Relaxed crystal structures

Ni2Th7O12 (P-3m1), relaxed in r2SCAN:
{"group": "P-3m1", "cell": {"a": 3.958, "c": 23.614}, "sites": [["Th", "1a", 0, 0, 0], ["Th", "2d", "1/3", "2/3", 0.1371], ["Th", "2d", "1/3", "2/3", 0.7259], ["Th", "2c", 0, 0, 0.4119], ["Ni", "2d", "1/3", "2/3", 0.4879], ["O", "2d", "1/3", "2/3", 0.0343], ["O", "2c", 0, 0, 0.1028], ["O", "2d", "1/3", "2/3", 0.8287], ["O", "2d", "1/3", "2/3", 0.2399], ["O", "2c", 0, 0, 0.3088], ["O", "2d", "1/3", "2/3", 0.6232]]}

Ni2Th7O12 (Cmmm), relaxed in r2SCAN:
{"group": "Cmmm", "cell": {"a": 3.999, "b": 41.024, "c": 3.93}, "sites": [["Th", "2a", 0, 0, 0], ["Th", "4j", 0, 0.5682, 0.5], ["Th", "4i", 0, 0.1365, 0], ["Th", "4j", 0, 0.7036, 0.5], ["Ni", "4i", 0, 0.2401, 0], ["O", "4j", 0, 0.0343, 0.5], ["O", "4j", 0, 0.1024, 0.5], ["O", "4j", 0, 0.1709, 0.5], ["O", "4i", 0, 0.534, 0], ["O", "4i", 0, 0.6023, 0], ["O", "4i", 0, 0.6699, 0]]}

NiTh5O8 (P-3m1), relaxed in r2SCAN:
{"group": "P-3m1", "cell": {"a": 3.946, "c": 16.694}, "sites": [["Th", "1a", 0, 0, 0], ["Th", "2d", "1/3", "2/3", 0.1944], ["Th", "2d", "1/3", "2/3", 0.6113], ["Ni", "1b", 0, 0, 0.5], ["O", "2d", "1/3", "2/3", 0.0487], ["O", "2c", 0, 0, 0.1457], ["O", "2d", "1/3", "2/3", 0.7566], ["O", "2d", "1/3", "2/3", 0.3404]]}

Ni3Th9O16 (P-3m1), relaxed in r2SCAN:
{"group": "P-3m1", "cell": {"a": 3.967, "c": 30.629}, "sites": [["Th", "1a", 0, 0, 0], ["Th", "2d", "1/3", "2/3", 0.1054], ["Th", "2d", "1/3", "2/3", 0.7891], ["Th", "2c", 0, 0, 0.3163], ["Th", "2d", "1/3", "2/3", 0.4224], ["Ni", "1b", 0, 0, 0.5], ["Ni", "2d", "1/3", "2/3", 0.5165], ["O", "2d", "1/3", "2/3", 0.0263], ["O", "2c", 0, 0, 0.0791], ["O", "2d", "1/3", "2/3", 0.8682], ["O", "2d", "1/3", "2/3", 0.1845], ["O", "2c", 0, 0, 0.2372], ["O", "2d", "1/3", "2/3", 0.71], ["O", "2d", "1/3", "2/3", 0.3428], ["O", "2c", 0, 0, 0.3955]]}

Ni4Th3O4 (I4/mmm), relaxed in r2SCAN:
{"group": "I4/mmm", "cell": {"a": 3.946, "c": 21.419}, "sites": [["Th", "2a", 0, 0, 0], ["Th", "4e", 0, 0, 0.3709], ["Ni", "4e", 0, 0, 0.1958], ["Ni", "4d", 0, 0.5, 0.25], ["O", "8g", 0, 0.5, 0.0651]]}

Ni2Th7O12 (P-3m1), relaxed in r2SCAN:
{"group": "P-3m1", "cell": {"a": 3.963, "c": 46.937}, "sites": [["Th", "1a", 0, 0, 0], ["Th", "2d", "1/3", "2/3", 0.0689], ["Th", "2d", "1/3", "2/3", 0.8623], ["Th", "2c", 0, 0, 0.2066], ["Th", "2d", "1/3", "2/3", 0.2755], ["Th", "2d", "1/3", "2/3", 0.6556], ["Th", "2c", 0, 0, 0.4136], ["Th", "1b", 0, 0, 0.5], ["Ni", "2d", "1/3", "2/3", 0.4527], ["Ni", "2d", "1/3", "2/3", 0.5363], ["O", "2d", "1/3", "2/3", 0.0172], ["O", "2c", 0, 0, 0.0517], ["O", "2d", "1/3", "2/3", 0.9139], ["O", "2d", "1/3", "2/3", 0.1205], ["O", "2c", 0, 0, 0.155], ["O", "2d", "1/3", "2/3", 0.8106], ["O", "2d", "1/3", "2/3", 0.2238], ["O", "2c", 0, 0, 0.2583], ["O", "2d", "1/3", "2/3", 0.7073], ["O", "2d", "1/3", "2/3", 0.3272], ["O", "2c", 0, 0, 0.3618], ["O", "2d", "1/3", "2/3", 0.6041]]}

Ni2Th7O12 (P-3m1), relaxed in r2SCANh:
{"group": "P-3m1", "cell": {"a": 3.955, "c": 46.919}, "sites": [["Th", "1a", 0, 0, 0], ["Th", "2d", "1/3", "2/3", 0.0688], ["Th", "2d", "1/3", "2/3", 0.8624], ["Th", "2c", 0, 0, 0.2065], ["Th", "2d", "1/3", "2/3", 0.2753], ["Th", "2d", "1/3", "2/3", 0.6559], ["Th", "2c", 0, 0, 0.4133], ["Th", "1b", 0, 0, 0.5], ["Ni", "2d", "1/3", "2/3", 0.4518], ["Ni", "2d", "1/3", "2/3", 0.5359], ["O", "2d", "1/3", "2/3", 0.0172], ["O", "2c", 0, 0, 0.0516], ["O", "2d", "1/3", "2/3", 0.914], ["O", "2d", "1/3", "2/3", 0.1204], ["O", "2c", 0, 0, 0.1548], ["O", "2d", "1/3", "2/3", 0.8107], ["O", "2d", "1/3", "2/3", 0.2237], ["O", "2c", 0, 0, 0.2581], ["O", "2d", "1/3", "2/3", 0.7075], ["O", "2d", "1/3", "2/3", 0.3269], ["O", "2c", 0, 0, 0.3615], ["O", "2d", "1/3", "2/3", 0.6044]]}

NiTi9O15 (P-1), relaxed in r2SCAN:
{"group": "P-1", "cell": {"a": 7.454, "b": 8.773, "c": 9.004, "alpha": 80.64, "beta": 71.37, "gamma": 66.95}, "sites": [["Ni", "2i", 0.1693, 0.2413, 0.2202], ["Ti", "2i", 0.022, 0.1639, 0.9845], ["Ti", "2i", 0.0774, 0.038, 0.6137], ["Ti", "2i", 0.123, 0.3632, 0.584], ["Ti", "2i", 0.2213, 0.5604, 0.1854], ["Ti", "2i", 0.2758, 0.4413, 0.8188], ["Ti", "2i", 0.3232, 0.7632, 0.7854], ["Ti", "2i", 0.3779, 0.6386, 0.4143], ["Ti", "2i", 0.42, 0.9635, 0.3842], ["Ti", "2i", 0.4753, 0.8445, 0.0169], ["O", "2i", 0.0764, 0.3388, 0.8248], ["O", "2i", 0.086, 0.9895, 0.838], ["O", "2i", 0.0938, 0.6708, 0.8417], ["O", "2i", 0.1152, 0.4152, 0.3666], ["O", "2i", 0.1112, 0.7247, 0.3625], ["O", "2i", 0.1254, 0.0559, 0.3756], ["O", "2i", 0.2769, 0.7374, 0.0251], ["O", "2i", 0.2848, 0.0781, 0.0358], ["O", "2i", 0.2907, 0.3889, 0.0366], ["O", "2i", 0.3146, 0.1265, 0.5626], ["O", "2i", 0.3129, 0.8137, 0.5632], ["O", "2i", 0.3246, 0.4631, 0.5763], ["O", "2i", 0.4768, 0.1359, 0.2227], ["O", "2i", 0.4875, 0.474, 0.2382], ["O", "2i", 0.4881, 0.7871, 0.2362]]}

Ni2Hf7O12 (I-4m2), relaxed in r2SCAN:
{"group": "I-4m2", "cell": {"a": 3.573, "c": 38.385}, "sites": [["Hf", "2a", 0, 0, 0], ["Hf", "4e", 0, 0, 0.4326], ["Hf", "4e", 0, 0, 0.1345], ["Hf", "4e", 0, 0, 0.3008], ["Ni", "2c", 0, 0.5, 0.25], ["Ni", "2d", 0, 0.5, 0.75], ["O", "4f", 0, 0.5, 0.0399], ["O", "4f", 0, 0.5, 0.9726], ["O", "4f", 0, 0.5, 0.1065], ["O", "4f", 0, 0.5, 0.9049], ["O", "4f", 0, 0.5, 0.172], ["O", "4f", 0, 0.5, 0.8369]]}

Ni2Th7O12 (I4/mmm), relaxed in r2SCAN:
{"group": "I4/mmm", "cell": {"a": 3.952, "c": 41.636}, "sites": [["Th", "2a", 0, 0, 0], ["Th", "4e", 0, 0, 0.4326], ["Th", "4e", 0, 0, 0.1347], ["Th", "4e", 0, 0, 0.2991], ["Ni", "4d", 0, 0.5, 0.25], ["O", "8g", 0, 0.5, 0.0337], ["O", "8g", 0, 0.5, 0.101], ["O", "8g", 0, 0.5, 0.1684]]}

NiThO (P4/mmm), relaxed in r2SCAN:
{"group": "P4/mmm", "cell": {"a": 3.887, "c": 13.762}, "sites": [["Th", "1a", 0, 0, 0], ["Th", "2h", 0.5, 0.5, 0.2029], ["Th", "1b", 0, 0, 0.5], ["Ni", "4i", 0, 0.5, 0.3562], ["O", "4i", 0, 0.5, 0.103]]}

Ni2Th13O24 (P4/mmm), relaxed in r2SCAN:
{"group": "P4/mmm", "cell": {"a": 3.954, "c": 75.293}, "sites": [["Th", "1a", 0, 0, 0], ["Th", "2h", 0.5, 0.5, 0.0372], ["Th", "2g", 0, 0, 0.0745], ["Th", "2h", 0.5, 0.5, 0.1117], ["Th", "2g", 0, 0, 0.149], ["Th", "2h", 0.5, 0.5, 0.1862], ["Th", "2g", 0, 0, 0.2235], ["Th", "2h", 0.5, 0.5, 0.2607], ["Th", "2g", 0, 0, 0.298], ["Th", "2h", 0.5, 0.5, 0.3352], ["Th", "2g", 0, 0, 0.3724], ["Th", "2h", 0.5, 0.5, 0.4097], ["Th", "2g", 0, 0, 0.4462], ["Th", "1d", 0.5, 0.5, 0.5], ["Ni", "4i", 0, 0.5, 0.474], ["O", "4i", 0, 0.5, 0.0186], ["O", "4i", 0, 0.5, 0.0559], ["O", "4i", 0, 0.5, 0.0931], ["O", "4i", 0, 0.5, 0.1304], ["O", "4i", 0, 0.5, 0.1676], ["O", "4i", 0, 0.5, 0.2048], ["O", "4i", 0, 0.5, 0.2421], ["O", "4i", 0, 0.5, 0.2793], ["O", "4i", 0, 0.5, 0.3166], ["O", "4i", 0, 0.5, 0.3538], ["O", "4i", 0, 0.5, 0.3911], ["O", "4i", 0, 0.5, 0.4283]]}
